Relaxed structures: Rh(001) on HfO2(101) (tetragonal zirconia structure)

The metal film is strained to fit the substrate, and the learned potential PET-MAD placed it. DFT then relaxed the substrate's upper half and the film's two nearest planes, with the rest of the film rigid.

The substrate's slab alone (18 Hf and 36 O atoms), relaxed in r2SCAN+rVV10:
54
Lattice="-6.2853 3.5686 0 -6.2853 -7.1372 0 0 0 26.3473" pbc="T T F"
O -7.322 -5.54 5.5
O -7.322 -1.971 5.5
O -7.322 1.598 5.5
O -10.786 -3.613 5.749
O -4.501 -3.613 5.749
O -4.501 -0.045 5.749
Hf -5.469 -5.418 6.359
Hf -8.534 -3.506 6.448
Hf -5.469 -1.849 6.359
Hf -8.534 0.063 6.448
Hf -2.248 0.063 6.448
Hf -5.469 1.719 6.359
O -9.366 -5.347 7.045
O -9.366 -1.779 7.045
O -3.081 -1.779 7.045
O -6.664 -3.693 7.266
O -6.664 -0.125 7.266
O -0.379 -0.125 7.266
O -5.237 -5.47 8.417
O -5.237 -1.901 8.417
O -5.237 1.667 8.417
O -8.788 -3.569 8.719
O -8.788 0 8.719
O -2.503 0 8.719
Hf -6.492 -3.569 9.303
Hf -9.635 -1.784 9.303
Hf -3.35 -1.784 9.303
Hf -6.492 0 9.303
Hf -0.207 0 9.303
Hf -3.349 1.784 9.303
O -7.376 -5.357 9.901
O -7.376 -1.789 9.901
O -7.376 1.78 9.901
O -10.897 -3.685 10.186
O -4.611 -3.685 10.186
O -4.611 -0.117 10.186
O -9.482 -1.906 11.343
O -3.196 -1.906 11.343
O -3.196 1.662 11.343
O -6.76 -3.57 11.559
O -6.76 -0.001 11.559
O -0.474 -0.001 11.559
Hf -7.607 -5.303 12.152
Hf -10.673 -3.631 12.246
Hf -4.387 -3.631 12.246
Hf -7.607 -1.734 12.152
Hf -4.387 -0.062 12.246
Hf -7.607 1.835 12.152
O -5.352 -5.398 12.861
O -5.352 -1.83 12.861
O -5.352 1.739 12.861
O -8.81 -3.742 13.096
O -8.81 -0.173 13.096
O -2.524 -0.173 13.096

The strained film alone (40 Rh atoms), relaxed in r2SCAN+rVV10:
40
Lattice="-6.2853 3.5686 0 -6.2853 -7.1372 0 0 0 26.3473" pbc="T T F"
Rh -7.885 -5.964 15.296
Rh -5.37 -5.25 15.296
Rh -11.027 -4.179 15.296
Rh -8.513 -3.466 15.296
Rh -5.999 -2.752 15.296
Rh -3.485 -2.038 15.296
Rh -9.142 -0.968 15.296
Rh -6.628 -0.254 15.296
Rh -4.113 0.46 15.296
Rh -7.256 2.244 15.296
Rh -6.317 -6.857 17.206
Rh -9.46 -5.073 17.206
Rh -6.946 -4.359 17.206
Rh -4.432 -3.646 17.206
Rh -10.088 -2.575 17.206
Rh -7.574 -1.861 17.206
Rh -5.06 -1.148 17.206
Rh -2.546 -0.434 17.206
Rh -8.203 0.637 17.206
Rh -5.689 1.35 17.206
Rh -7.89 -5.965 19.159
Rh -5.376 -5.252 19.159
Rh -11.033 -4.181 19.159
Rh -8.519 -3.467 19.159
Rh -6.004 -2.754 19.159
Rh -3.49 -2.04 19.159
Rh -9.147 -0.969 19.159
Rh -6.633 -0.256 19.159
Rh -4.119 0.458 19.159
Rh -7.261 2.242 19.159
Rh -6.319 -6.858 21.053
Rh -9.461 -5.073 21.053
Rh -6.947 -4.36 21.053
Rh -4.433 -3.646 21.053
Rh -10.09 -2.575 21.053
Rh -7.576 -1.862 21.053
Rh -5.062 -1.148 21.053
Rh -2.548 -0.434 21.053
Rh -8.204 0.636 21.053
Rh -5.69 1.35 21.053
